Crystal record: Ag4Si2Te5Se (Cm)

Ag4Si2Te5Se was built from Ag2SiTe3 (Imm2; itself a constructed crystal) by replacing 16.7% of the Te by Se in an ordered pattern.

r2SCAN: meta-GGA DFT (our DFT code), gave the structure
PBEsol: plane-wave DFT (our DFT code), relaxed for itself
r2SCAN+D3(BJ): meta-GGA DFT (our DFT code), relaxed for itself

Computing times, on virtual CPUs of a shared Intel Xeon server
Method | k-points | One run
r2SCAN (our DFT code) | 5×5×4 | 4.3 min on 4 CPUs
r2SCAN (VASP) | 5×5×4 | not given
PBEsol (our DFT code) | 5×5×4 | 3.1 min on 2 CPUs
r2SCAN+D3(BJ) (our DFT code) | 5×5×4 | 2 min on 2 CPUs
One run is the wall time to compute the 12-atom cell from scratch, at fixed geometry with those k-points, plus any analysis of its bands, orbitals and charges, which differs between methods.

Property | r2SCAN | PBEsol | r2SCAN+D3(BJ)
Formation energy (eV/atom) | −0.096 | −0.027 | −0.063
Volume per atom (Å³) | 29.44 | 28.46 | 28.84

It has no band gap in r2SCAN.

Its r2SCAN energy of mixing from Ag2SiTe3 and Ag2SiSe3 in the Imm2 structure is +22 meV/atom.

The crystal is monoclinic (Cm). Its primitive cell in POSCAR format:
Ag4Si2Te5Se
1.0
2.1355 -6.5033 3.1896
-2.1355 -6.5033 -3.1896
4.2539 0 -6.3674
Si Ag Se Te
2 4 1 5
Direct
0.9997 0.0003 0.0183
0.4786 0.5214 0.502
0.8299 0.8429 0.498
0.3513 0.3521 0.0096
0.6479 0.6487 0.0096
0.1571 0.1701 0.498
0.3499 0.6501 0.1553
0.8577 0.1423 0.64
0.0475 0.2767 0.1129
0.5386 0.7786 0.6202
0.7233 0.9525 0.1129
0.2214 0.4614 0.6202

Si has 1 Se at 2.45 to 2.48 and 3 Te at 2.48 to 2.69 Å.